Relaxed structures: Pm-3m AuZn(110) on I-42d AgInTe2(110)

4 cells of AuZn(110) on 1 of AgInTe2(110), with [1-1-2] along [1-11]; the film is strained by +3.5% and +1.0% in the plane and −1.7% along its normal. The learned potential PET-MAD placed the film on the substrate, for up to three pairs of terminations. DFT then relaxed up to 6 Å on each side of the interface, with the rest of the substrate held and the rest of the film rigid, and the same atoms of each slab alone.

The strained slab of Pm-3m AuZn(110) alone (24 Au and 24 Zn atoms), relaxed in r2SCAN+rVV10:
48
Lattice="7.8335 0 0 -2.446 7.4418 0 0 0 24" pbc="T T F"
Zn 4.457 0.086 6.516
Zn 1.895 1.954 6.516
Zn -0.675 3.814 6.517
Zn 4.582 5.667 6.516
Au 7.108 1.04 6.593
Au 4.542 2.875 6.59
Au 1.967 4.76 6.585
Au -0.627 6.617 6.589
Zn 0.607 0.179 8.69
Zn 5.876 2.037 8.69
Zn 3.305 3.896 8.674
Zn 0.728 5.761 8.674
Au 3.241 1.109 8.778
Au 0.68 2.981 8.776
Au 5.934 4.829 8.777
Au 3.37 6.698 8.773
Au 4.617 3.021 10.848
Au 2.056 4.883 10.839
Au -0.512 6.733 10.849
Zn 4.579 0.248 10.933
Au 7.195 1.159 10.85
Zn 2.004 2.107 10.934
Zn -0.564 3.965 10.933
Zn 4.7 5.831 10.933
Au 3.028 0.812 13.072
Zn 5.66 1.742 13.072
Au 0.458 2.672 13.072
Zn 3.09 3.603 13.072
Au 5.722 4.533 13.072
Zn 0.52 5.463 13.072
Au 3.152 6.393 13.072
Zn -2.05 7.323 13.072
Au 6.946 0.812 15.212
Zn 1.741 1.744 15.245
Au 4.376 2.673 15.212
Zn -0.829 3.604 15.245
Au 1.806 4.533 15.212
Zn 4.435 5.464 15.245
Au -0.763 6.394 15.212
Zn 1.865 7.325 15.245
Au 3.026 0.814 17.379
Zn 5.659 1.741 17.445
Au 0.456 2.674 17.379
Zn 3.089 3.602 17.445
Au 5.72 4.535 17.379
Zn 0.519 5.462 17.445
Au 3.15 6.395 17.379
Zn -2.05 7.323 17.445
